Relaxed structures from a DFT study of the reaction N-Hf(NMe2)3* + N2H4 → N-Hf(NMe2)2(NHNH2)* + HNMe2 (co-reactant's ligand exchange; following N-H* + Hf(NMe2)4 → N-Hf(NMe2)3* + HNMe2; the grafted Hf is bonded to one NH and one NH2 of the surface) on β-Si3N4(0001) with 6.0 NH2 and 6.0 NH per nm²

They can include metastable forms and reference structures, such as a clean host or a free molecule. Learned potentials proposed many of the starting structures, and made any amorphous part.

A slab (C6H66HfN74Si45), relaxed in r2SCAN+rVV10 with the first 60 atoms held:
192
Lattice="13.1581 0 0 -6.5791 11.3953 0 0 0 27.5" pbc="T T F"
H 10.907 0.976 6
H 6.859 1.361 6
H 1.971 1.461 6
H 4.328 4.775 6
H 0.28 5.159 6
H 8.55 5.26 6
H -2.251 8.573 6
H 6.859 8.958 6
H 1.971 9.058 6
H 4.546 1.866 6.36
H -0.657 2.727 6.36
H 9.269 3.005 6.359
H -2.033 5.664 6.36
H 5.922 6.525 6.36
H 2.689 6.803 6.359
H 4.546 9.463 6.36
H -0.657 10.323 6.36
H -3.89 10.602 6.359
N 8.772 0 7.197
Si 10.487 0.212 7.197
Si 7.731 1.379 7.197
Si 1.52 2.207 7.197
N -0.203 2.392 7.197
N 4.609 2.426 7.197
N 8.752 2.779 7.197
N 2.193 3.798 7.197
Si 3.908 4.011 7.197
Si 1.152 5.177 7.197
Si 8.099 6.006 7.197
N -1.97 6.225 7.197
N 6.376 6.191 7.197
N 2.173 6.577 7.197
N -4.386 7.597 7.197
Si -2.672 7.809 7.197
Si 7.731 8.975 7.197
Si 1.52 9.804 7.197
N -0.203 9.989 7.197
N 4.609 10.023 7.197
N -4.406 10.375 7.197
N 4.386 0 8.649
N 10.985 1.02 8.649
N 1.97 1.372 8.649
N 6.783 1.406 8.649
Si 5.059 1.591 8.649
Si -1.152 2.42 8.649
Si 9.251 3.586 8.649
N -2.193 3.799 8.649
N 4.406 4.818 8.649
N 0.203 5.205 8.649
N 8.549 5.171 8.649
Si -1.52 5.389 8.649
Si 5.427 6.218 8.649
Si 2.672 7.384 8.649
N 4.386 7.597 8.649
N -2.173 8.617 8.649
N 1.97 8.969 8.649
N 6.782 9.003 8.649
Si 5.059 9.188 8.649
Si -1.152 10.017 8.649
Si -3.908 11.183 8.649
N 8.773 0 10.133
Si 10.493 0.2 10.098
Si 7.738 1.39 10.102
Si 1.507 2.21 10.099
N -0.22 2.392 10.095
N 4.616 2.414 10.092
N 8.762 2.792 10.097
N 2.19 3.8 10.126
Si 3.911 4 10.101
Si 1.156 5.191 10.11
Si 8.084 6.007 10.101
N -1.965 6.209 10.094
N 6.361 6.191 10.096
N 2.179 6.592 10.095
N -4.387 7.597 10.133
Si -2.666 7.797 10.1
Si 7.737 8.988 10.103
Si 1.506 9.803 10.102
N -0.219 9.991 10.094
N 4.617 10.01 10.094
N -4.398 10.388 10.094
N 1.954 1.376 11.549
N 4.409 4.802 11.55
N 4.385 0.005 11.649
N 10.99 1.005 11.556
N 6.795 1.422 11.555
Si 5.074 1.594 11.556
Si -1.156 2.408 11.559
Si 9.248 3.602 11.557
N 0.217 5.226 11.568
N 8.533 5.176 11.56
Si -1.498 5.389 11.555
Si 5.411 6.203 11.556
Si 2.662 7.395 11.561
N 4.383 7.594 11.647
N -2.17 8.604 11.55
N 1.95 8.973 11.556
N 6.791 9.018 11.558
Si 5.07 9.178 11.554
Si -1.166 10.011 11.553
Si -3.912 11.2 11.555
N -2.19 3.799 11.667
N -0.147 2.413 12.946
N 4.58 2.467 12.937
N 8.752 2.723 12.94
N 6.414 6.208 12.941
N -2.049 6.253 12.931
N 2.173 6.528 12.947
N -0.163 10.019 12.934
N 4.547 10.04 12.935
N -4.411 10.327 12.937
Si 10.458 0.215 12.999
Si 7.713 1.363 13.022
Si 1.56 2.214 13.012
Si 3.899 4.034 13.022
Si 8.106 6.017 13.013
Si -2.692 7.841 13.014
Si 7.714 8.968 13.024
Si 1.528 9.803 13.018
Si 1.14 5.165 13.06
N 8.762 0 13.182
N 2.197 3.802 13.157
N 8.764 7.603 13.187
H 4.168 1.837 13.625
H 9.499 2.682 13.629
H -0.44 3.157 13.58
H -2.544 5.626 13.562
H 2.933 6.485 13.626
H 6.059 6.861 13.638
H 4.116 9.406 13.608
H -3.656 10.287 13.622
H -0.512 10.681 13.625
H -0.648 5.735 14.28
N 10.966 1.088 14.423
H 11.973 1.22 14.395
N 6.725 1.299 14.435
N 2.153 1.4 14.412
N 4.29 4.924 14.435
N 8.661 5.175 14.439
N -2.249 8.749 14.412
N 6.719 8.9 14.435
N 2.091 8.974 14.423
H 8.283 4.239 14.538
N 0.157 5.127 14.459
H 1.799 8.013 14.535
H 1.851 0.457 14.602
H 6.053 2.036 14.592
H -1.263 8.915 14.561
H 6.034 9.631 14.561
H 5.245 5.104 14.698
H 3.672 4.774 15.224
H 10.72 0.576 15.264
H 7.197 1.029 15.285
H 2.196 1.961 15.253
H 11.266 3.013 15.296
H 8.485 5.704 15.286
H -2.691 8.434 15.264
H 7.217 8.707 15.293
H 1.999 9.489 15.288
H -2.578 4.477 15.362
H -0.014 1.419 15.928
N -1.999 3.832 15.906
H -2.264 6.422 16.314
H 3.471 6.711 16.344
Hf 0.244 4.658 16.49
H 1.761 7.133 16.539
H 9.786 2.655 16.798
C 0.055 1.467 17.014
N 10.353 3.461 17.048
N 2.2 5.135 17.02
C 2.576 6.537 16.961
H 0.868 0.783 17.31
H 4.206 4.486 17.279
C -1.928 6.709 17.314
H -1.827 7.806 17.324
H 12.283 1.044 17.438
N 0.297 2.815 17.457
H 2.954 3.308 17.713
C 3.204 4.37 17.725
N -0.675 6.068 17.651
H 11.016 3.152 17.753
H -2.729 6.444 18.021
H 2.788 6.941 17.964
H 3.3 4.688 18.777
C 0.491 2.842 18.895
C -0.185 6.55 18.924
H -0.063 7.645 18.92
H 1.348 2.225 19.206
H 0.677 3.859 19.249
H 0.788 6.112 19.155
H -0.39 2.459 19.437
H -0.874 6.307 19.747

A slab (C6H66HfN74Si45), relaxed in r2SCAN+rVV10 with the first 60 atoms held:
192
Lattice="13.1581 0 0 -6.5791 11.3953 0 0 0 27.5" pbc="T T F"
H 10.907 0.976 6
H 6.859 1.361 6
H 1.971 1.461 6
H 4.328 4.775 6
H 0.28 5.159 6
H 8.55 5.26 6
H -2.251 8.573 6
H 6.859 8.958 6
H 1.971 9.058 6
H 4.546 1.866 6.36
H -0.657 2.727 6.36
H 9.269 3.005 6.359
H -2.033 5.664 6.36
H 5.922 6.525 6.36
H 2.689 6.803 6.359
H 4.546 9.463 6.36
H -0.657 10.323 6.36
H -3.89 10.602 6.359
N 8.772 0 7.197
Si 10.487 0.212 7.197
Si 7.731 1.379 7.197
Si 1.52 2.207 7.197
N -0.203 2.392 7.197
N 4.609 2.426 7.197
N 8.752 2.779 7.197
N 2.193 3.798 7.197
Si 3.908 4.011 7.197
Si 1.152 5.177 7.197
Si 8.099 6.006 7.197
N -1.97 6.225 7.197
N 6.376 6.191 7.197
N 2.173 6.577 7.197
N -4.386 7.597 7.197
Si -2.672 7.809 7.197
Si 7.731 8.975 7.197
Si 1.52 9.804 7.197
N -0.203 9.989 7.197
N 4.609 10.023 7.197
N -4.406 10.375 7.197
N 4.386 0 8.649
N 10.985 1.02 8.649
N 1.97 1.372 8.649
N 6.783 1.406 8.649
Si 5.059 1.591 8.649
Si -1.152 2.42 8.649
Si 9.251 3.586 8.649
N -2.193 3.799 8.649
N 4.406 4.818 8.649
N 0.203 5.205 8.649
N 8.549 5.171 8.649
Si -1.52 5.389 8.649
Si 5.427 6.218 8.649
Si 2.672 7.384 8.649
N 4.386 7.597 8.649
N -2.173 8.617 8.649
N 1.97 8.969 8.649
N 6.782 9.003 8.649
Si 5.059 9.188 8.649
Si -1.152 10.017 8.649
Si -3.908 11.183 8.649
N 8.773 0 10.134
Si 10.493 0.2 10.098
Si 7.737 1.389 10.102
Si 1.507 2.21 10.1
N -0.22 2.392 10.095
N 4.615 2.413 10.093
N 8.762 2.792 10.096
N 2.189 3.8 10.124
Si 3.91 3.999 10.099
Si 1.155 5.191 10.112
Si 8.084 6.007 10.1
N -1.963 6.21 10.095
N 6.361 6.191 10.095
N 2.178 6.592 10.094
N -4.386 7.597 10.133
Si -2.666 7.797 10.1
Si 7.738 8.988 10.102
Si 1.506 9.803 10.102
N -0.219 9.991 10.095
N 4.617 10.011 10.094
N -4.398 10.388 10.095
N 4.41 4.8 11.546
N 10.99 1.005 11.556
N 1.951 1.376 11.553
N 6.795 1.421 11.556
Si 5.073 1.592 11.557
Si -1.159 2.411 11.556
Si 9.247 3.603 11.555
N 0.219 5.23 11.573
N 8.532 5.175 11.558
Si -1.497 5.391 11.557
Si 5.411 6.201 11.554
Si 2.665 7.396 11.558
N 4.385 7.594 11.643
N -2.17 8.604 11.552
N 1.95 8.973 11.558
N 6.791 9.018 11.556
Si 5.072 9.177 11.552
Si -1.166 10.01 11.554
Si -3.914 11.2 11.557
N 4.384 0.004 11.65
N -2.191 3.801 11.664
N -0.151 2.422 12.943
N 4.577 2.465 12.938
N 8.753 2.723 12.939
N 6.414 6.205 12.939
N -2.045 6.253 12.934
N 2.184 6.53 12.944
N -0.163 10.019 12.938
N 4.548 10.039 12.933
N -4.416 10.328 12.939
Si 10.46 0.214 12.999
Si 7.715 1.363 13.023
Si 1.554 2.218 13.015
Si 3.899 4.034 13.018
Si 8.104 6.014 13.013
Si -2.695 7.838 13.013
Si 7.713 8.966 13.022
Si 1.529 9.801 13.02
Si 1.146 5.172 13.065
N 8.763 0 13.186
N 2.196 3.803 13.152
N 8.761 7.6 13.18
H 4.169 1.836 13.629
H 9.498 2.687 13.629
H -0.444 3.166 13.578
H -2.541 5.625 13.564
H 2.951 6.478 13.615
H 6.055 6.852 13.638
H 4.119 9.405 13.608
H -3.667 10.292 13.631
H -0.506 10.694 13.621
H -0.62 5.766 14.316
N 10.976 1.086 14.422
H 11.985 1.213 14.393
N 6.726 1.301 14.435
N 2.12 1.406 14.428
N 4.286 4.93 14.424
N 8.666 5.178 14.437
N -2.261 8.743 14.416
N 6.715 8.891 14.431
N 2.092 8.97 14.425
N 0.19 5.162 14.483
H 1.82 8.001 14.523
H -1.279 8.939 14.546
H 1.809 0.467 14.624
H 6.054 2.038 14.591
H 8.292 4.244 14.551
H 6.036 9.625 14.563
H 5.238 5.104 14.697
H 11.276 3.049 15.197
H 3.649 4.792 15.202
H 10.722 0.582 15.265
H 7.196 1.03 15.287
H 2.169 1.975 15.263
H 8.515 5.715 15.284
H -2.671 8.389 15.269
H 7.21 8.685 15.288
H 1.991 9.476 15.294
H -2.478 4.549 15.388
N -1.948 3.822 15.869
H -0.222 1.403 16.146
H -0.062 7.718 16.174
Hf 0.259 4.678 16.514
H 9.75 2.673 16.648
H 3.767 6.447 16.602
H 2.101 7.013 16.596
N 2.295 4.943 16.938
N 10.378 3.405 16.974
H 4.229 4.077 17.083
C 2.781 6.304 17.073
C -0.005 1.501 17.209
C -0.469 7.606 17.183
H -1.44 8.125 17.207
H 0.888 0.886 17.413
H 2.876 2.993 17.446
C 3.23 4.021 17.545
N -0.612 6.211 17.532
N 0.202 2.881 17.565
H 11.022 2.976 17.634
H 12.324 1.034 17.772
H 0.196 8.143 17.878
H 2.88 6.601 18.131
H 3.376 4.225 18.619
C -1.285 6.055 18.805
H -2.281 6.52 18.786
C 0.564 3.002 18.965
H -1.431 5.001 19.045
H 1.438 2.386 19.223
H 0.815 4.038 19.216
H -0.259 2.692 19.63
H -0.721 6.519 19.63

A slab (C6H66HfN74Si45), relaxed in r2SCAN+rVV10 with the first 60 atoms held:
192
Lattice="13.1581 0 0 -6.5791 11.3953 0 0 0 27.5" pbc="T T F"
H 10.907 0.976 6
H 6.859 1.361 6
H 1.971 1.461 6
H 4.328 4.775 6
H 0.28 5.159 6
H 8.55 5.26 6
H -2.251 8.573 6
H 6.859 8.958 6
H 1.971 9.058 6
H 4.546 1.866 6.36
H -0.657 2.727 6.36
H 9.269 3.005 6.359
H -2.033 5.664 6.36
H 5.922 6.525 6.36
H 2.689 6.803 6.359
H 4.546 9.463 6.36
H -0.657 10.323 6.36
H -3.89 10.602 6.359
N 8.772 0 7.197
Si 10.487 0.212 7.197
Si 7.731 1.379 7.197
Si 1.52 2.207 7.197
N -0.203 2.392 7.197
N 4.609 2.426 7.197
N 8.752 2.779 7.197
N 2.193 3.798 7.197
Si 3.908 4.011 7.197
Si 1.152 5.177 7.197
Si 8.099 6.006 7.197
N -1.97 6.225 7.197
N 6.376 6.191 7.197
N 2.173 6.577 7.197
N -4.386 7.597 7.197
Si -2.672 7.809 7.197
Si 7.731 8.975 7.197
Si 1.52 9.804 7.197
N -0.203 9.989 7.197
N 4.609 10.023 7.197
N -4.406 10.375 7.197
N 4.386 0 8.649
N 10.985 1.02 8.649
N 1.97 1.372 8.649
N 6.783 1.406 8.649
Si 5.059 1.591 8.649
Si -1.152 2.42 8.649
Si 9.251 3.586 8.649
N -2.193 3.799 8.649
N 4.406 4.818 8.649
N 0.203 5.205 8.649
N 8.549 5.171 8.649
Si -1.52 5.389 8.649
Si 5.427 6.218 8.649
Si 2.672 7.384 8.649
N 4.386 7.597 8.649
N -2.173 8.617 8.649
N 1.97 8.969 8.649
N 6.782 9.003 8.649
Si 5.059 9.188 8.649
Si -1.152 10.017 8.649
Si -3.908 11.183 8.649
N 8.773 0 10.131
Si 10.493 0.2 10.098
Si 7.738 1.39 10.102
Si 1.508 2.211 10.099
N -0.219 2.392 10.095
N 4.616 2.414 10.092
N 8.762 2.793 10.097
N 2.19 3.8 10.125
Si 3.911 4 10.101
Si 1.156 5.191 10.11
Si 8.084 6.007 10.101
N -1.964 6.209 10.095
N 6.361 6.192 10.096
N 2.178 6.592 10.095
N -4.387 7.596 10.134
Si -2.666 7.797 10.1
Si 7.737 8.988 10.103
Si 1.506 9.804 10.102
N -0.219 9.99 10.094
N 4.616 10.011 10.094
N -4.398 10.387 10.094
N 1.957 1.376 11.546
N 4.41 4.802 11.55
N 4.386 0.005 11.649
N 10.989 1.006 11.554
N 6.795 1.423 11.555
Si 5.074 1.594 11.557
Si -1.155 2.406 11.56
Si 9.249 3.6 11.557
N 0.217 5.225 11.568
N 8.535 5.175 11.559
Si -1.498 5.388 11.557
Si 5.41 6.204 11.556
Si 2.661 7.396 11.562
N 4.382 7.595 11.649
N -2.169 8.603 11.551
N 1.951 8.974 11.556
N 6.79 9.017 11.556
Si 5.069 9.18 11.554
Si -1.165 10.01 11.554
Si -3.911 11.2 11.554
N -2.189 3.798 11.667
N -0.142 2.407 12.944
N 4.582 2.468 12.938
N 8.75 2.729 12.944
N 6.415 6.21 12.94
N -2.047 6.253 12.934
N 2.168 6.529 12.947
N -0.161 10.017 12.936
N 4.552 10.046 12.935
N -4.412 10.326 12.935
Si 10.46 0.22 13.001
Si 7.713 1.366 13.023
Si 1.564 2.212 13.011
Si 3.901 4.036 13.022
Si 8.106 6.018 13.009
Si -2.692 7.841 13.014
Si 7.713 8.968 13.022
Si 1.531 9.806 13.017
Si 1.139 5.163 13.06
N 8.762 0.004 13.177
N 2.199 3.802 13.156
N 8.763 7.603 13.185
H 4.163 1.839 13.623
H 9.507 2.669 13.621
H -0.447 3.135 13.591
H -2.535 5.625 13.569
H 2.928 6.488 13.626
H 6.061 6.867 13.634
H 4.122 9.414 13.61
H -3.658 10.288 13.621
H -0.507 10.684 13.624
H -0.644 5.723 14.297
N 10.947 1.114 14.412
H 11.954 1.225 14.438
N 6.725 1.297 14.436
N 2.166 1.398 14.407
N 4.289 4.93 14.434
N 8.648 5.176 14.449
N -2.255 8.752 14.412
N 6.715 8.896 14.432
N 2.103 8.98 14.418
H 8.268 4.236 14.514
N 0.162 5.113 14.463
H 1.813 8.021 14.542
H 1.857 0.456 14.593
H 6.045 2.028 14.587
H -1.272 8.926 14.568
H 6.035 9.632 14.558
H 5.243 5.119 14.694
H 3.667 4.797 15.223
H 10.625 0.688 15.275
H 7.207 1.045 15.287
H 2.192 1.955 15.252
H 8.395 5.708 15.275
H -2.71 8.455 15.263
H 7.216 8.709 15.289
H 2.048 9.502 15.282
H 11.198 2.987 15.396
H -2.543 4.494 15.418
H 0.03 1.381 15.864
N -1.99 3.833 15.972
H -2.172 6.441 16.284
H 3.432 6.805 16.347
Hf 0.292 4.615 16.485
H 1.705 7.154 16.542
C 0.056 1.439 16.951
H 9.447 3.648 17.018
N 2.227 5.174 17.011
C 2.543 6.59 16.962
N 10.436 3.464 17.164
H 0.787 0.686 17.29
H 12.229 1.138 17.342
H 4.255 4.605 17.282
C -1.844 6.726 17.287
H -1.635 7.808 17.263
N 0.419 2.764 17.384
H 3.046 3.377 17.705
C 3.256 4.448 17.722
N -0.679 5.973 17.696
H 10.76 4.094 17.893
H -2.697 6.587 17.975
H 2.736 6.998 17.968
C 0.568 2.786 18.828
H 3.332 4.766 18.776
C -0.2 6.447 18.978
H -0.009 7.531 18.959
H 1.362 2.101 19.165
H 0.835 3.785 19.183
H 0.735 5.954 19.249
H -0.36 2.486 19.337
H -0.929 6.264 19.783

A slab (C6H66HfN74Si45), relaxed in r2SCAN+rVV10 with the first 60 atoms held:
192
Lattice="13.1581 0 0 -6.5791 11.3953 0 0 0 27.5" pbc="T T F"
H 10.907 0.976 6
H 6.859 1.361 6
H 1.971 1.461 6
H 4.328 4.775 6
H 0.28 5.159 6
H 8.55 5.26 6
H -2.251 8.573 6
H 6.859 8.958 6
H 1.971 9.058 6
H 4.546 1.866 6.36
H -0.657 2.727 6.36
H 9.268 3.005 6.359
H -2.033 5.664 6.36
H 5.922 6.525 6.36
H 2.69 6.803 6.359
H 4.546 9.463 6.36
H -0.657 10.323 6.36
H -3.89 10.602 6.359
N 8.772 0 7.197
Si 10.487 0.212 7.197
Si 7.731 1.378 7.197
Si 1.52 2.207 7.197
N -0.203 2.392 7.197
N 4.609 2.426 7.197
N 8.752 2.779 7.197
N 2.193 3.798 7.197
Si 3.908 4.011 7.197
Si 1.152 5.177 7.197
Si 8.099 6.006 7.197
N -1.97 6.225 7.197
N 6.376 6.19 7.197
N 2.173 6.577 7.197
N -4.386 7.597 7.197
Si -2.672 7.809 7.197
Si 7.731 8.975 7.197
Si 1.52 9.804 7.197
N -0.203 9.989 7.197
N 4.609 10.023 7.197
N -4.406 10.375 7.197
N 4.386 0 8.649
N 10.985 1.02 8.649
N 1.97 1.372 8.649
N 6.782 1.406 8.649
Si 5.059 1.591 8.649
Si -1.152 2.42 8.649
Si 9.251 3.586 8.649
N -2.193 3.798 8.649
N 4.406 4.818 8.649
N 0.203 5.205 8.649
N 8.549 5.171 8.649
Si -1.52 5.39 8.649
Si 5.427 6.218 8.649
Si 2.672 7.384 8.649
N 4.386 7.597 8.649
N -2.173 8.617 8.649
N 1.97 8.969 8.649
N 6.782 9.003 8.649
Si 5.059 9.188 8.649
Si -1.152 10.017 8.649
Si -3.908 11.183 8.649
N 8.773 0 10.132
Si 10.493 0.2 10.099
Si 7.737 1.39 10.102
Si 1.507 2.211 10.1
N -0.22 2.392 10.096
N 4.616 2.414 10.093
N 8.762 2.792 10.097
N 2.19 3.8 10.126
Si 3.91 4 10.101
Si 1.155 5.191 10.11
Si 8.084 6.007 10.101
N -1.965 6.21 10.094
N 6.361 6.191 10.096
N 2.179 6.592 10.095
N 8.771 7.597 10.132
Si -2.666 7.797 10.1
Si 7.736 8.988 10.103
Si 1.506 9.803 10.102
N -0.219 9.991 10.094
N 4.616 10.011 10.094
N -4.399 10.388 10.095
N 1.953 1.376 11.549
N 4.409 4.801 11.55
N 4.384 0.005 11.65
N 10.99 1.005 11.557
N 6.795 1.421 11.556
Si 5.074 1.593 11.557
Si -1.156 2.409 11.559
Si 9.248 3.602 11.557
N 0.217 5.227 11.569
N 8.533 5.175 11.559
Si -1.498 5.39 11.556
Si 5.411 6.202 11.557
Si 2.662 7.395 11.561
N 4.383 7.594 11.647
N -2.171 8.604 11.55
N 1.951 8.973 11.556
N 6.79 9.018 11.557
Si 5.07 9.178 11.553
Si -1.166 10.011 11.554
Si -3.913 11.2 11.556
N -2.19 3.799 11.666
N -0.147 2.414 12.947
N 4.58 2.467 12.938
N 8.751 2.724 12.941
N 6.415 6.205 12.942
N -2.048 6.255 12.931
N 2.173 6.529 12.946
N -0.162 10.017 12.935
N 4.548 10.041 12.935
N -4.415 10.327 12.938
Si 10.459 0.215 13
Si 7.713 1.363 13.023
Si 1.56 2.215 13.013
Si 3.899 4.034 13.022
Si 8.106 6.017 13.013
Si -2.693 7.842 13.013
Si 7.713 8.967 13.023
Si 1.529 9.802 13.018
Si 1.139 5.167 13.061
N 8.763 0.001 13.182
N 2.196 3.802 13.157
N 8.763 7.603 13.183
H 4.17 1.837 13.627
H 9.498 2.683 13.631
H -0.44 3.158 13.582
H -2.543 5.628 13.563
H 2.932 6.488 13.626
H 6.058 6.857 13.639
H 4.116 9.406 13.607
H -3.662 10.29 13.625
H -0.511 10.68 13.626
H -0.647 5.739 14.281
N 10.968 1.088 14.425
H 11.975 1.22 14.396
N 6.724 1.295 14.435
N 2.151 1.401 14.413
N 4.288 4.925 14.435
N 8.667 5.179 14.44
N -2.254 8.751 14.412
N 6.715 8.891 14.431
N 2.096 8.976 14.422
H 8.291 4.244 14.544
N 0.158 5.13 14.461
H 1.802 8.016 14.54
H 1.844 0.46 14.607
H 6.056 2.034 14.595
H -1.269 8.916 14.566
H 6.033 9.624 14.563
H 5.242 5.104 14.702
H 3.664 4.785 15.222
H 10.722 0.575 15.266
H 7.2 1.025 15.284
H 2.199 1.963 15.252
H 11.279 3.021 15.312
H 8.495 5.711 15.285
H -2.7 8.436 15.262
H 7.209 8.686 15.288
H 2.013 9.494 15.286
H -2.563 4.485 15.368
N -1.987 3.843 15.917
H -0.022 1.454 15.95
H -2.25 6.438 16.322
H 3.484 6.726 16.339
Hf 0.255 4.677 16.497
H 1.777 7.151 16.558
H 9.795 2.673 16.816
C 0.063 1.497 17.035
N 2.216 5.148 17.016
C 2.595 6.549 16.964
N 10.363 3.481 17.06
H 0.884 0.816 17.318
H 4.221 4.492 17.268
C -1.911 6.732 17.319
H -1.809 7.829 17.322
H 12.299 1.068 17.47
N 0.304 2.844 17.481
H 2.966 3.315 17.696
C 3.219 4.376 17.714
N -0.657 6.093 17.655
H 11.025 3.178 17.769
H -2.709 6.472 18.03
H 2.818 6.944 17.969
H 3.316 4.686 18.769
C 0.513 2.869 18.916
C -0.171 6.569 18.933
H -0.054 7.664 18.936
H 1.37 2.246 19.217
H 0.803 6.134 19.163
H 0.708 3.884 19.269
H -0.365 2.49 19.467
H -0.862 6.317 19.753

A slab (C6H62HfN72Si45), relaxed in r2SCAN+rVV10 with the first 60 atoms held:
186
Lattice="13.1581 0 0 -6.5791 11.3953 0 0 0 27.5" pbc="T T F"
H 10.907 0.976 6
H 6.859 1.361 6
H 1.971 1.461 6
H 4.328 4.775 6
H 0.28 5.159 6
H 8.55 5.26 6
H -2.251 8.573 6
H 6.859 8.958 6
H 1.971 9.058 6
H 4.546 1.866 6.36
H -0.657 2.727 6.36
H 9.268 3.005 6.359
H -2.033 5.664 6.36
H 5.922 6.525 6.36
H 2.69 6.803 6.359
H 4.546 9.463 6.36
H -0.657 10.323 6.36
H -3.89 10.602 6.359
N 8.772 0 7.197
Si 10.487 0.212 7.197
Si 7.731 1.378 7.197
Si 1.52 2.207 7.197
N -0.203 2.392 7.197
N 4.609 2.426 7.197
N 8.752 2.779 7.197
N 2.193 3.798 7.197
Si 3.908 4.011 7.197
Si 1.152 5.177 7.197
Si 8.099 6.006 7.197
N -1.97 6.225 7.197
N 6.376 6.19 7.197
N 2.173 6.577 7.197
N -4.386 7.597 7.197
Si -2.672 7.809 7.197
Si 7.731 8.975 7.197
Si 1.52 9.804 7.197
N -0.203 9.989 7.197
N 4.609 10.023 7.197
N -4.406 10.375 7.197
N 4.386 0 8.649
N 10.985 1.02 8.649
N 1.97 1.372 8.649
N 6.782 1.406 8.649
Si 5.059 1.591 8.649
Si -1.152 2.42 8.649
Si 9.251 3.586 8.649
N -2.193 3.798 8.649
N 4.406 4.818 8.649
N 0.203 5.205 8.649
N 8.549 5.171 8.649
Si -1.52 5.39 8.649
Si 5.427 6.218 8.649
Si 2.672 7.384 8.649
N 4.386 7.597 8.649
N -2.173 8.617 8.649
N 1.97 8.969 8.649
N 6.782 9.003 8.649
Si 5.059 9.188 8.649
Si -1.152 10.017 8.649
Si -3.908 11.183 8.649
N 8.773 0 10.13
Si 10.494 0.201 10.1
Si 7.739 1.39 10.101
Si 1.506 2.21 10.101
N -0.219 2.393 10.097
N 4.614 2.413 10.092
N 8.761 2.793 10.095
N 2.191 3.8 10.132
Si 3.912 4 10.101
Si 1.156 5.19 10.11
Si 8.085 6.007 10.101
N -1.96 6.21 10.098
N 6.361 6.192 10.094
N 2.179 6.591 10.095
N -4.386 7.598 10.132
Si -2.665 7.796 10.102
Si 7.737 8.988 10.103
Si 1.505 9.805 10.1
N -0.22 9.989 10.095
N 4.618 10.011 10.095
N -4.4 10.389 10.095
N 4.383 0.002 11.647
N 10.99 1.005 11.553
N 1.953 1.378 11.553
N 6.792 1.419 11.551
Si 5.074 1.589 11.552
Si -1.159 2.408 11.56
Si 9.247 3.602 11.557
N 4.413 4.802 11.551
N 0.219 5.222 11.573
N 8.536 5.178 11.556
Si -1.5 5.385 11.561
Si 5.415 6.207 11.555
Si 2.667 7.399 11.557
N 4.386 7.598 11.649
N -2.167 8.597 11.557
N 1.949 8.972 11.553
N 6.793 9.018 11.558
Si 5.073 9.185 11.557
Si -1.168 10.007 11.554
Si -3.914 11.2 11.556
N -2.19 3.797 11.659
N -0.145 2.418 12.946
N 4.578 2.459 12.934
N 8.745 2.729 12.937
N -2.03 6.244 12.949
N 6.423 6.216 12.935
N 2.182 6.526 12.943
N -0.165 10.017 12.935
N 4.554 10.052 12.938
N -4.407 10.323 12.938
Si 10.459 0.227 13.006
Si 7.713 1.368 13.016
Si 1.557 2.213 13.019
Si 3.91 4.03 13.021
Si 8.114 6.01 13.017
Si -2.683 7.828 13.022
Si 7.721 8.962 13.022
Si 1.528 9.811 13.007
Si 1.15 5.163 13.05
N 8.759 0.003 13.169
N 2.206 3.802 13.183
N -4.387 7.599 13.188
H 4.165 1.828 13.62
H 9.501 2.674 13.62
H -0.486 3.097 13.625
H -2.509 5.615 13.595
H 2.95 6.481 13.613
H 6.072 6.876 13.629
H 4.132 9.42 13.617
H -3.651 10.282 13.62
H -0.507 10.69 13.621
H -0.609 5.769 14.335
N 10.884 1.148 14.403
N 6.721 1.294 14.43
N 2.151 1.386 14.412
N 4.337 4.924 14.423
N 8.681 5.176 14.426
N -2.24 8.736 14.425
N 6.72 8.897 14.432
N 2.09 8.976 14.41
H 11.864 1.363 14.503
N 0.203 5.162 14.491
H 1.774 8.02 14.501
H 1.837 0.443 14.588
H 6.059 2.042 14.577
H 8.359 4.227 14.558
H 5.304 5.112 14.634
H -1.256 8.913 14.569
H 6.051 9.644 14.557
H 3.762 4.779 15.243
H 10.495 0.805 15.27
H 7.223 1.072 15.278
H 2.187 1.935 15.26
H 8.604 5.715 15.279
H -2.679 8.412 15.276
H 7.22 8.701 15.287
H 1.98 9.49 15.274
H -0.021 1.69 15.83
H 3.819 6.872 16.262
Hf 0.612 4.941 16.494
H -2.132 5.132 16.457
H 2.137 7.368 16.458
H -2.558 6.812 16.768
C -0.106 1.787 16.91
C 2.937 6.774 16.911
N 2.512 5.396 17.078
H 12.017 1.554 17.205
C -2.021 5.946 17.187
N 0.291 3.107 17.328
H 4.458 4.594 17.342
H 0.538 1.013 17.357
N -0.626 6.243 17.437
C 3.472 4.619 17.833
H 3.126 3.589 17.939
H 3.174 7.239 17.88
H -2.55 5.639 18.103
H -0.891 8.24 18.069
C -0.445 7.292 18.407
H 0.617 7.468 18.587
C 0.293 3.209 18.78
H 3.628 5.036 18.839
H 0.59 4.212 19.108
H 1.001 2.497 19.228
H -0.7 3.006 19.208
H -0.913 7.043 19.373
